Relaxed structures from a DFT study of interstitial H near the interface of amorphous HfO2 on monolayer WSe2

They can include metastable forms and reference structures, such as a clean host or a free molecule. Learned potentials proposed many of the starting structures, and made any amorphous part.

A periodic cell (H9Hf50O104Se32W16, charge -1), relaxed in r2SCAN+rVV10:
211
Lattice="13.1978 0 0 0 11.4296 0 0 0 20.1295" pbc="T T T"
Se 8.647 0.599 1.543
Se 6.954 3.457 1.514
Se 5.261 6.321 1.535
Se 8.622 6.351 1.513
Se 0.362 9.154 1.535
Se 6.984 9.212 1.537
Se 2.002 0.593 1.567
Se 5.285 0.634 1.561
Se 11.906 0.617 1.564
Se 0.335 3.44 1.588
Se 3.607 3.427 1.59
Se 10.303 3.434 1.56
Se 1.985 6.311 1.588
Se 11.927 6.308 1.56
Se 3.62 9.219 1.594
Se 10.29 9.202 1.564
W 5.306 2.532 3.222
W 8.614 2.511 3.192
W 0.333 5.353 3.245
W 3.635 5.353 3.221
W 6.96 5.378 3.16
W 10.259 5.369 3.19
W 1.995 8.23 3.238
W 5.304 8.25 3.18
W 8.617 8.248 3.197
W 11.927 8.221 3.221
W 0.353 11.064 3.172
W 6.958 11.113 3.194
W 1.972 2.472 3.256
W 11.889 2.466 3.291
W 3.65 11.108 3.254
W 10.286 11.119 3.261
Se 6.988 3.493 4.832
Se 5.313 6.334 4.814
Se 8.6 6.326 4.834
Se 1.95 0.572 4.917
Se 5.338 0.645 4.915
Se 8.6 0.633 4.892
Se 0.339 3.465 4.929
Se 3.628 3.45 4.888
Se 10.22 3.482 4.889
Se 1.984 6.318 4.886
Se 11.881 6.32 4.897
Se 0.344 9.201 4.899
Se 3.67 9.175 4.89
Se 6.956 9.197 4.852
Se 10.259 9.171 4.891
Se 11.742 0.666 5.1
H 10.537 1.216 6.029
H 5.856 6.666 7.031
H 2.898 5.816 7.063
O 5.441 3.45 7.263
H 8.501 7.064 7.296
H 0.392 0.379 7.519
O 3.548 6.122 7.713
O 0.139 10.894 7.732
O 0.965 2.108 7.784
O 11.004 2.568 7.864
O 6.156 6.321 7.888
O 8.419 7.734 7.99
Hf 5.983 1.738 8.069
O 2.838 9.408 8.2
O 4.047 0.982 8.285
O 7.99 1.377 8.462
O 13.136 5.073 8.52
Hf 12.724 3.2 8.638
O 1.059 7.699 8.558
Hf 5.007 4.722 8.72
O 11.956 8.668 8.921
O 6.052 11.154 8.931
O 10.704 6.412 9.04
Hf 2.419 1.909 9.087
Hf 3.007 7.542 9.122
Hf 0.675 9.682 9.117
O 3.188 3.815 9.151
Hf 10.028 8.279 9.302
O 5.029 8.544 9.34
Hf 4.098 10.5 9.284
Hf 9.946 2.039 9.37
Hf 6.851 7.49 9.471
O 8.793 3.764 9.611
Hf 12.755 6.724 9.575
O 5.835 2.912 9.693
O 9.889 11.225 9.721
O 8.126 9.21 9.848
O 2.116 11.417 9.805
Hf 7.826 11.242 9.877
O 6.505 5.488 10.182
O 4.091 6.062 10.217
O 11.768 1.352 10.29
O 0.865 2.934 10.253
O 11.325 3.663 10.359
Hf 9.941 5.202 10.607
O 1.652 6.267 10.62
O 2.269 9.062 10.634
O 8.803 7.04 10.722
O 13.071 10.595 10.937
Hf 7.312 3.339 11.016
Hf 2.373 4.386 11.004
O 8.396 1.464 11.096
O 3.198 2.119 11.125
O 13.134 8.045 11.21
O 10.501 8.989 11.219
O 11.586 6.09 11.411
O 4.302 10.779 11.353
Hf 11.176 11.116 11.354
O 6.402 7.851 11.579
O 7.077 10.509 11.686
Hf 12.651 2.663 11.823
Hf 1.715 11.014 11.837
Hf 5.244 6.076 11.896
O 8.871 4.354 12.124
Hf 1.733 7.761 12.144
Hf 8.457 8.752 12.066
O 6.297 1.918 12.293
Hf 4.397 1.297 12.43
O 0.889 4.256 12.392
O 3.773 4.69 12.391
O 6.349 4.452 12.517
O 3.833 7.818 12.458
Hf 5.289 9.377 12.603
O 0.774 1.257 12.667
Hf 11.706 7.673 12.671
O 11.27 1.25 12.753
O 9.381 10.677 12.879
Hf 7.649 0.53 13.126
O 1.372 9.516 13.173
O 2.964 0.172 13.366
O 11.796 3.723 13.358
O 9.745 8.053 13.503
O 0.45 7.117 13.62
O 5.617 11.303 13.625
O 7.155 8.94 13.705
O 11.911 9.544 13.676
O 8.564 2.257 13.798
Hf 7.857 4.232 13.934
O 3.701 2.485 13.993
Hf 0.051 5.064 14.143
O 7.987 6.233 14.099
O 5.236 6.313 14.064
O 11.453 6.208 14.165
Hf 10.541 2.413 14.259
Hf 4.281 4.368 14.438
Hf 1.885 1.539 14.474
O 2.675 5.607 14.591
O 4.804 9.006 14.628
O 0.705 3.14 14.842
Hf 10.227 10.051 14.794
O 6.241 3.882 15.072
O 9.614 4.267 15.14
Hf 6.648 7.542 15.097
Hf 0.339 9.406 15.07
O 7.722 11.347 15.11
Hf 9.759 6.5 15.164
O 10.232 0.665 15.302
Hf 3.503 7.297 15.265
O 1.222 11.25 15.448
Hf 5.641 10.735 15.566
O 2.071 8.607 15.781
O 10.165 8.358 15.94
O 11.932 10.319 16.037
O 11.516 2.606 16.104
O 13.165 5.196 16.163
O 7.957 6.836 16.447
O 5.199 7.104 16.412
O 2.296 2.088 16.483
O 4.228 3.99 16.534
O 6.08 1.138 16.635
O 6.692 9.344 16.592
O 12.901 8.023 16.818
O 4.019 11.077 16.804
Hf 8.315 0.783 16.937
O 8.138 2.866 16.861
Hf 0.254 3.224 16.904
Hf 11.41 0.586 17.147
Hf 6.204 3.399 17.072
O 10.222 5.841 17.093
O 2.955 6.585 17.079
O 9.617 10.61 17.156
Hf 10.104 3.732 17.265
Hf 1.959 0.152 17.412
O 0.095 1.196 17.604
Hf 1.691 8.013 17.836
Hf 10.81 8.915 17.8
Hf 12.383 6.127 17.912
O 9.971 1.692 17.991
O 6.456 5.139 18.045
Hf 3.222 3.124 18.099
O 11.911 4.102 18.169
Hf 4.743 6.48 18.239
Hf 8.172 6.432 18.339
O 1.395 9.958 18.31
Hf 5.094 0.506 18.427
O 1.427 3.78 18.373
O 7.318 0.058 18.535
O 8.879 8.371 18.591
Hf 7.095 9.433 18.561
O 5.241 2.584 18.654
O 11.734 10.557 18.708
O 3.128 1.133 18.784
O 9.018 4.573 18.921
O 0.814 6.62 18.877
O 11.289 7.421 18.931
O 6.467 7.498 18.9
O 3.614 8.095 18.91
H 12.666 10.442 18.969
O 3.636 4.973 19.143
H 4.115 8.926 19.145
O 5.263 10.083 19.133
H 2.719 5.29 19.269
H 8.532 3.99 19.521

A periodic cell (H9Hf50O104Se32W16, charge +1), relaxed in r2SCAN+rVV10:
211
Lattice="13.1978 0 0 0 11.4296 0 0 0 20.1295" pbc="T T T"
Se 6.965 3.511 1.531
Se 10.311 3.508 1.545
Se 8.636 6.399 1.53
Se 2.006 0.642 1.614
Se 5.305 0.679 1.601
Se 8.65 0.657 1.553
Se 11.944 0.659 1.583
Se 0.371 3.509 1.573
Se 3.638 3.483 1.595
Se 2.007 6.385 1.592
Se 5.278 6.378 1.553
Se 11.946 6.37 1.566
Se 0.376 9.233 1.588
Se 10.303 9.244 1.564
Se 3.636 9.276 1.609
Se 6.995 9.262 1.56
W 5.324 2.591 3.243
W 8.643 2.578 3.196
W 11.922 2.562 3.248
W 0.36 5.414 3.246
W 3.646 5.409 3.229
W 6.977 5.429 3.178
W 10.284 5.419 3.203
W 5.318 8.307 3.204
W 8.64 8.298 3.213
W 11.927 8.269 3.243
W 10.294 11.139 3.24
W 6.992 11.157 3.23
W 1.997 2.548 3.265
W 2.019 8.287 3.266
W 0.368 11.126 3.279
W 3.666 11.149 3.288
Se 5.323 6.383 4.825
Se 8.621 6.374 4.846
Se 5.362 0.7 4.931
Se 8.643 0.684 4.879
Se 11.916 0.666 4.93
Se 0.351 3.524 4.925
Se 3.642 3.518 4.9
Se 7.014 3.545 4.851
Se 10.263 3.534 4.887
Se 2.002 6.367 4.9
Se 11.905 6.364 4.91
Se 0.363 9.215 4.937
Se 3.69 9.223 4.926
Se 6.979 9.237 4.878
Se 10.276 9.229 4.907
Se 2.01 0.654 4.954
H 5.842 6.669 7.035
H 2.842 5.743 7.125
O 5.334 3.479 7.212
H 8.449 1.073 7.337
H 8.482 7.046 7.307
H 0.369 0.373 7.518
O 3.533 6.107 7.696
O 0.13 10.88 7.709
O 0.955 2.111 7.759
O 10.983 2.464 7.872
O 6.146 6.312 7.885
Hf 5.833 1.761 7.975
O 8.399 7.73 7.987
O 3.99 0.981 8.213
O 8.052 1.336 8.188
O 2.833 9.414 8.178
O 13.101 5.053 8.495
O 1.052 7.688 8.542
Hf 12.704 3.178 8.613
Hf 4.979 4.74 8.725
O 11.945 8.658 8.907
O 6.052 11.23 8.906
O 10.691 6.402 9.019
Hf 2.382 1.909 9.092
Hf 3.002 7.553 9.1
Hf 0.663 9.673 9.106
O 3.181 3.817 9.171
Hf 10.021 8.262 9.292
O 5.053 8.594 9.299
Hf 4.092 10.497 9.268
Hf 10.017 2.048 9.486
Hf 6.833 7.477 9.47
O 5.852 2.874 9.608
O 8.793 3.762 9.582
Hf 12.744 6.711 9.553
O 8.117 9.203 9.838
O 9.873 11.247 9.756
O 2.112 11.412 9.785
Hf 7.798 11.2 9.885
O 0.838 2.923 10.235
O 6.508 5.432 10.179
O 4.158 6.149 10.173
O 11.806 1.319 10.325
O 11.297 3.622 10.352
Hf 9.917 5.2 10.587
O 1.678 6.245 10.6
O 2.272 9.045 10.612
O 8.784 7.028 10.706
O 8.318 1.504 10.911
O 13.085 10.564 10.93
Hf 7.276 3.385 10.981
Hf 2.333 4.36 11.02
O 3.186 2.103 11.114
O 13.133 8.015 11.192
O 10.491 8.97 11.207
O 4.283 10.773 11.337
O 11.574 6.069 11.386
Hf 11.194 11.067 11.383
O 6.393 7.848 11.563
O 7.068 10.514 11.665
Hf 12.656 2.628 11.843
Hf 1.736 10.998 11.829
Hf 5.231 6.081 11.902
O 8.837 4.354 12.095
Hf 1.729 7.741 12.13
Hf 8.451 8.732 12.069
O 6.301 1.915 12.268
Hf 4.398 1.299 12.426
O 0.869 4.227 12.397
O 3.749 4.714 12.366
O 3.828 7.816 12.45
O 6.311 4.446 12.526
Hf 5.266 9.368 12.599
O 0.775 1.234 12.662
Hf 11.702 7.646 12.66
O 11.257 1.22 12.761
O 9.357 10.668 12.868
Hf 7.627 0.515 13.143
O 1.376 9.5 13.16
O 2.968 0.166 13.365
O 11.782 3.702 13.355
O 9.736 8.036 13.49
O 0.44 7.094 13.6
O 11.898 9.545 13.636
O 5.604 11.299 13.61
O 8.565 2.242 13.738
O 7.137 8.937 13.689
Hf 7.843 4.22 13.92
O 3.692 2.492 13.973
O 7.971 6.221 14.091
O 5.221 6.315 14.062
Hf 0.034 5.05 14.152
O 11.44 6.19 14.153
Hf 10.528 2.4 14.263
Hf 4.281 4.367 14.433
Hf 1.885 1.532 14.477
O 2.669 5.598 14.592
O 4.784 9.005 14.62
O 0.688 3.122 14.844
Hf 10.224 10.044 14.788
Hf 0.336 9.414 15.047
O 6.24 3.869 15.07
O 9.594 4.246 15.13
Hf 6.632 7.54 15.089
O 7.692 11.349 15.103
Hf 9.744 6.487 15.157
O 10.196 0.659 15.308
Hf 3.482 7.291 15.271
O 1.224 11.24 15.445
Hf 5.611 10.734 15.561
O 2.038 8.592 15.784
O 10.164 8.348 15.924
O 11.929 10.325 16.004
O 11.5 2.593 16.108
O 13.148 5.187 16.166
O 7.947 6.846 16.436
O 5.186 7.108 16.41
O 2.295 2.077 16.481
O 4.223 3.986 16.524
O 6.064 1.129 16.636
O 6.67 9.35 16.583
O 12.865 8.022 16.845
O 4.004 11.065 16.812
Hf 8.307 0.771 16.939
O 8.13 2.851 16.864
Hf 0.239 3.214 16.909
Hf 11.397 0.574 17.145
Hf 6.197 3.394 17.071
O 10.201 5.827 17.085
O 2.941 6.587 17.087
O 9.612 10.591 17.149
Hf 10.089 3.719 17.268
Hf 1.945 0.146 17.419
O 0.084 1.186 17.603
Hf 1.67 8.01 17.844
Hf 10.808 8.894 17.791
Hf 12.366 6.117 17.919
O 9.961 1.677 18.001
O 6.448 5.139 18.039
Hf 3.215 3.119 18.088
O 11.896 4.091 18.176
Hf 4.733 6.482 18.236
Hf 8.165 6.431 18.323
O 1.379 9.954 18.327
Hf 5.082 0.502 18.422
O 1.419 3.77 18.375
O 7.314 0.052 18.54
Hf 7.083 9.429 18.544
O 8.866 8.369 18.592
O 5.231 2.579 18.657
O 11.74 10.535 18.696
O 3.116 1.129 18.792
O 8.999 4.57 18.925
O 0.795 6.616 18.893
O 11.253 7.396 18.942
O 6.458 7.496 18.907
O 3.598 8.09 18.931
H 12.683 10.413 18.919
O 3.627 4.973 19.143
H 2.704 5.288 19.239
H 4.101 8.922 19.153
O 5.261 10.089 19.157
H 8.473 3.984 19.487

A periodic cell (H9Hf50O104Se32W16, charge -1), relaxed in r2SCAN+rVV10:
211
Lattice="13.1978 0 0 0 11.4296 0 0 0 20.1295" pbc="T T T"
Se 8.667 0.669 1.548
Se 6.982 3.521 1.534
Se 8.654 6.408 1.525
Se 2.021 0.658 1.625
Se 5.321 0.69 1.601
Se 11.96 0.672 1.594
Se 0.392 3.52 1.588
Se 3.655 3.493 1.606
Se 10.33 3.52 1.552
Se 2.023 6.393 1.597
Se 5.293 6.383 1.557
Se 11.962 6.379 1.574
Se 0.393 9.246 1.593
Se 3.649 9.285 1.609
Se 7.014 9.269 1.56
Se 10.318 9.255 1.569
W 5.344 2.599 3.248
W 8.658 2.584 3.196
W 3.661 5.418 3.239
W 7.003 5.442 3.179
W 10.292 5.435 3.209
W 5.332 8.316 3.2
W 8.656 8.298 3.215
W 11.944 8.28 3.246
W 7.013 11.169 3.226
W 10.301 11.154 3.244
W 2.019 2.561 3.282
W 11.94 2.575 3.258
W 0.379 5.427 3.255
W 2.034 8.296 3.269
W 0.384 11.138 3.288
W 3.683 11.158 3.289
Se 5.344 6.393 4.824
Se 5.381 0.701 4.927
Se 8.652 0.702 4.889
Se 11.926 0.676 4.938
Se 0.369 3.537 4.938
Se 3.675 3.529 4.92
Se 10.273 3.546 4.891
Se 7.033 3.56 4.854
Se 2.022 6.381 4.912
Se 8.635 6.388 4.87
Se 11.916 6.377 4.916
Se 0.379 9.223 4.943
Se 3.709 9.232 4.928
Se 6.993 9.243 4.872
Se 10.29 9.237 4.906
Se 2.031 0.661 4.963
H 5.815 6.668 7.024
O 5.457 3.426 7.266
H 2.675 5.574 7.383
H 8.66 10.652 7.437
H 8.399 9.947 7.49
H 0.357 0.335 7.561
O 3.464 6.039 7.694
O 0.103 10.837 7.712
O 0.943 2.066 7.769
O 10.981 2.482 7.843
O 6.031 6.322 7.901
Hf 5.963 1.722 8.112
O 8.389 7.676 8.103
O 2.817 9.386 8.166
O 4.021 0.954 8.262
O 7.967 1.379 8.473
O 13.128 5.022 8.479
O 1.06 7.653 8.548
Hf 12.697 3.151 8.632
Hf 4.981 4.703 8.723
O 11.933 8.587 8.877
O 6.032 11.138 8.947
Hf 2.398 1.873 9.084
O 3.158 3.787 9.134
O 10.709 6.317 9.053
Hf 3.022 7.531 9.099
Hf 0.629 9.62 9.113
Hf 9.956 8.175 9.262
O 4.995 8.54 9.338
Hf 4.078 10.46 9.278
Hf 9.936 2.02 9.389
Hf 6.93 7.443 9.418
O 8.777 3.743 9.628
Hf 12.739 6.677 9.556
O 5.781 2.879 9.723
O 9.878 11.265 9.753
O 2.091 11.387 9.79
Hf 7.811 11.221 9.89
O 8.155 9.221 9.976
O 0.847 2.913 10.241
O 6.494 5.431 10.17
O 4.071 6.035 10.214
O 11.785 1.331 10.292
O 11.311 3.627 10.341
Hf 9.939 5.169 10.618
O 1.628 6.224 10.622
O 2.262 9.028 10.607
O 8.802 6.991 10.753
O 13.064 10.563 10.928
Hf 7.28 3.349 11.017
Hf 2.364 4.356 11.001
O 8.34 1.452 11.111
O 3.172 2.093 11.118
O 13.128 8.027 11.177
O 10.504 8.966 11.219
O 11.599 6.051 11.421
O 4.255 10.764 11.356
Hf 11.167 11.081 11.35
O 6.401 7.84 11.594
O 7.02 10.523 11.699
Hf 12.644 2.63 11.817
Hf 1.714 10.988 11.822
Hf 5.242 6.085 11.871
O 8.861 4.31 12.138
Hf 1.724 7.729 12.119
Hf 8.445 8.749 12.067
O 6.269 1.947 12.339
Hf 4.378 1.285 12.43
O 0.883 4.217 12.396
O 3.772 4.673 12.381
O 6.341 4.473 12.531
O 3.819 7.801 12.45
Hf 11.692 7.665 12.635
Hf 5.278 9.366 12.585
O 0.759 1.228 12.661
O 11.255 1.222 12.755
O 9.357 10.668 12.877
Hf 7.618 0.533 13.122
O 1.368 9.49 13.162
O 11.771 3.704 13.342
O 2.944 0.162 13.368
O 9.75 8.062 13.521
O 0.441 7.087 13.594
O 5.588 11.302 13.624
O 7.147 8.954 13.718
O 11.915 9.539 13.665
O 8.555 2.242 13.829
Hf 7.854 4.222 13.934
O 3.676 2.477 13.99
Hf 0.02 5.045 14.12
O 7.988 6.229 14.091
O 5.229 6.314 14.059
O 11.437 6.202 14.154
Hf 10.529 2.387 14.255
Hf 4.285 4.361 14.409
Hf 1.867 1.529 14.462
O 2.685 5.593 14.593
O 4.792 8.998 14.619
O 0.674 3.121 14.839
Hf 10.233 10.023 14.765
O 6.236 3.876 15.076
Hf 6.635 7.534 15.071
Hf 0.337 9.399 15.057
O 7.689 11.351 15.117
O 9.608 4.265 15.152
Hf 9.753 6.501 15.156
O 10.211 0.639 15.313
Hf 3.498 7.289 15.252
O 1.208 11.239 15.449
Hf 5.625 10.728 15.553
O 2.063 8.599 15.778
O 10.15 8.358 15.95
O 11.918 10.299 16.041
O 11.5 2.59 16.104
O 13.146 5.186 16.149
O 7.941 6.841 16.437
O 5.192 7.108 16.407
O 2.279 2.078 16.48
O 4.218 3.982 16.528
O 6.056 1.143 16.633
O 6.674 9.344 16.594
O 12.902 8.007 16.813
O 4.006 11.067 16.808
Hf 8.303 0.78 16.93
O 8.125 2.863 16.877
Hf 0.236 3.219 16.895
Hf 11.392 0.575 17.147
Hf 6.187 3.39 17.067
O 10.201 5.849 17.104
O 2.949 6.585 17.079
O 9.597 10.612 17.209
Hf 10.091 3.73 17.258
Hf 1.941 0.148 17.409
O 0.08 1.188 17.606
Hf 1.682 8.007 17.829
Hf 10.793 8.919 17.802
Hf 12.372 6.132 17.894
O 9.965 1.695 17.998
O 6.444 5.135 18.048
Hf 3.208 3.119 18.081
O 11.898 4.105 18.165
Hf 4.736 6.479 18.226
Hf 8.162 6.43 18.316
O 1.384 9.951 18.32
Hf 5.078 0.502 18.413
O 1.415 3.775 18.368
O 7.298 0.064 18.534
Hf 7.089 9.435 18.542
O 8.869 8.364 18.609
O 5.222 2.578 18.662
O 11.743 10.55 18.717
O 3.11 1.128 18.789
O 9.001 4.573 18.927
O 0.803 6.614 18.878
O 11.29 7.426 18.938
O 6.457 7.501 18.903
O 3.604 8.087 18.93
H 12.688 10.421 18.923
O 3.622 4.974 19.142
H 4.111 8.919 19.149
H 2.699 5.291 19.228
O 5.263 10.09 19.159
H 8.465 3.981 19.472

A periodic cell (H9Hf50O104Se32W16, charge -1), relaxed in r2SCAN+rVV10:
211
Lattice="13.1978 0 0 0 11.4296 0 0 0 20.1295" pbc="T T T"
Se 8.672 0.673 1.547
Se 6.987 3.525 1.534
Se 8.659 6.412 1.525
Se 2.026 0.663 1.624
Se 5.326 0.693 1.6
Se 11.965 0.676 1.593
Se 0.397 3.524 1.588
Se 3.66 3.497 1.606
Se 10.335 3.524 1.552
Se 2.028 6.397 1.597
Se 5.298 6.387 1.556
Se 11.967 6.383 1.574
Se 0.398 9.25 1.593
Se 3.654 9.289 1.609
Se 7.019 9.273 1.559
Se 10.323 9.258 1.569
W 5.349 2.603 3.248
W 8.663 2.588 3.196
W 3.666 5.422 3.238
W 7.008 5.446 3.178
W 10.297 5.439 3.208
W 5.337 8.32 3.199
W 8.661 8.301 3.215
W 11.949 8.284 3.245
W 7.018 11.172 3.226
W 10.306 11.158 3.243
W 2.024 2.565 3.282
W 11.945 2.579 3.258
W 0.384 5.431 3.255
W 2.039 8.3 3.269
W 0.389 11.141 3.287
W 3.688 11.162 3.288
Se 5.349 6.397 4.824
Se 5.386 0.705 4.927
Se 8.657 0.706 4.889
Se 11.931 0.679 4.938
Se 0.374 3.541 4.938
Se 3.68 3.533 4.92
Se 10.278 3.55 4.891
Se 7.038 3.564 4.854
Se 2.027 6.385 4.912
Se 8.64 6.391 4.869
Se 11.921 6.38 4.915
Se 0.384 9.227 4.942
Se 3.714 9.236 4.927
Se 6.998 9.247 4.871
Se 10.295 9.241 4.905
Se 2.036 0.664 4.963
H 5.817 6.665 7.024
O 5.46 3.424 7.266
H 2.677 5.571 7.384
H 8.66 10.651 7.435
H 8.401 9.946 7.488
H 0.36 0.332 7.561
O 3.466 6.036 7.694
O 0.105 10.835 7.712
O 0.945 2.064 7.769
O 10.983 2.48 7.843
O 6.034 6.32 7.901
Hf 5.966 1.719 8.112
O 8.392 7.674 8.103
O 2.82 9.384 8.166
O 4.024 0.952 8.262
O 7.969 1.377 8.473
O 13.131 5.02 8.479
O 1.062 7.65 8.548
Hf 12.7 3.149 8.632
Hf 4.984 4.701 8.723
O 11.936 8.585 8.877
O 6.034 11.136 8.947
Hf 2.401 1.87 9.084
O 3.16 3.784 9.134
O 10.711 6.315 9.054
Hf 3.024 7.528 9.099
Hf 0.631 9.617 9.114
Hf 9.959 8.173 9.262
O 4.997 8.538 9.338
Hf 4.081 10.458 9.278
Hf 9.938 2.018 9.388
Hf 6.933 7.44 9.418
O 8.78 3.741 9.628
Hf 12.741 6.675 9.556
O 5.784 2.877 9.723
O 9.88 11.263 9.753
O 2.093 11.385 9.79
Hf 7.813 11.218 9.89
O 8.158 9.219 9.976
O 0.85 2.91 10.241
O 6.496 5.429 10.17
O 4.073 6.032 10.214
O 11.788 1.329 10.292
O 11.314 3.625 10.341
Hf 9.942 5.166 10.618
O 1.631 6.222 10.622
O 2.264 9.026 10.607
O 8.805 6.989 10.753
O 13.066 10.56 10.928
Hf 7.282 3.347 11.017
Hf 2.367 4.354 11.001
O 8.342 1.45 11.111
O 3.175 2.092 11.118
O 13.13 8.025 11.177
O 10.506 8.964 11.22
Hf 11.169 11.079 11.35
O 11.601 6.049 11.422
O 4.257 10.762 11.356
O 6.404 7.838 11.594
O 7.023 10.521 11.699
Hf 12.646 2.627 11.816
Hf 1.716 10.986 11.822
Hf 5.245 6.082 11.871
O 8.864 4.308 12.138
Hf 1.726 7.726 12.12
Hf 8.448 8.746 12.067
O 6.271 1.945 12.339
Hf 4.381 1.283 12.43
O 0.886 4.215 12.396
O 3.774 4.671 12.381
O 6.344 4.47 12.531
O 3.821 7.798 12.45
Hf 11.694 7.663 12.635
Hf 5.28 9.364 12.585
O 0.761 1.226 12.661
O 11.257 1.22 12.755
O 9.36 10.665 12.877
Hf 7.621 0.53 13.122
O 1.371 9.488 13.162
O 11.773 3.702 13.342
O 2.946 0.16 13.368
O 9.753 8.06 13.521
O 0.444 7.084 13.594
O 5.59 11.3 13.624
O 7.149 8.952 13.718
O 11.918 9.537 13.665
O 8.558 2.24 13.829
Hf 7.856 4.22 13.934
O 3.679 2.475 13.99
Hf 0.022 5.043 14.12
O 7.99 6.227 14.091
O 5.231 6.312 14.059
O 11.439 6.2 14.154
Hf 10.531 2.385 14.255
Hf 4.288 4.359 14.409
Hf 1.869 1.527 14.462
O 2.688 5.59 14.594
O 4.794 8.996 14.619
O 0.677 3.119 14.839
Hf 10.236 10.021 14.765
O 6.239 3.873 15.076
Hf 6.638 7.532 15.071
Hf 0.34 9.397 15.057
O 7.692 11.349 15.117
O 9.611 4.263 15.152
Hf 9.755 6.499 15.156
O 10.214 0.637 15.312
Hf 3.501 7.287 15.252
O 1.211 11.237 15.449
Hf 5.628 10.726 15.553
O 2.066 8.597 15.778
O 10.153 8.356 15.95
O 11.921 10.297 16.042
O 11.502 2.588 16.104
O 13.148 5.184 16.148
O 7.943 6.839 16.437
O 5.194 7.106 16.407
O 2.282 2.076 16.48
O 4.221 3.979 16.527
O 6.059 1.141 16.633
O 6.677 9.342 16.594
O 12.904 8.005 16.813
O 4.008 11.065 16.808
Hf 8.305 0.779 16.93
O 8.127 2.861 16.877
Hf 0.239 3.217 16.895
Hf 11.395 0.573 17.146
Hf 6.19 3.389 17.067
O 10.204 5.847 17.104
O 2.952 6.583 17.079
O 9.6 10.61 17.208
Hf 10.094 3.728 17.258
Hf 1.943 0.146 17.409
O 0.083 1.186 17.606
Hf 1.685 8.005 17.829
Hf 10.796 8.917 17.802
Hf 12.375 6.13 17.894
O 9.968 1.694 17.998
O 6.447 5.133 18.048
Hf 3.211 3.117 18.081
O 11.901 4.103 18.165
Hf 4.739 6.477 18.226
Hf 8.165 6.428 18.316
O 1.387 9.95 18.32
Hf 5.081 0.5 18.412
O 1.417 3.773 18.368
O 7.3 0.062 18.534
Hf 7.091 9.434 18.542
O 8.871 8.363 18.609
O 5.225 2.576 18.662
O 11.745 10.548 18.718
O 3.112 1.126 18.788
O 9.003 4.571 18.927
O 0.806 6.612 18.878
O 11.292 7.424 18.938
O 6.46 7.499 18.903
O 3.607 8.085 18.931
H 12.69 10.42 18.925
O 3.624 4.972 19.142
H 4.114 8.917 19.149
H 2.701 5.289 19.228
O 5.266 10.088 19.159
H 8.468 3.979 19.472
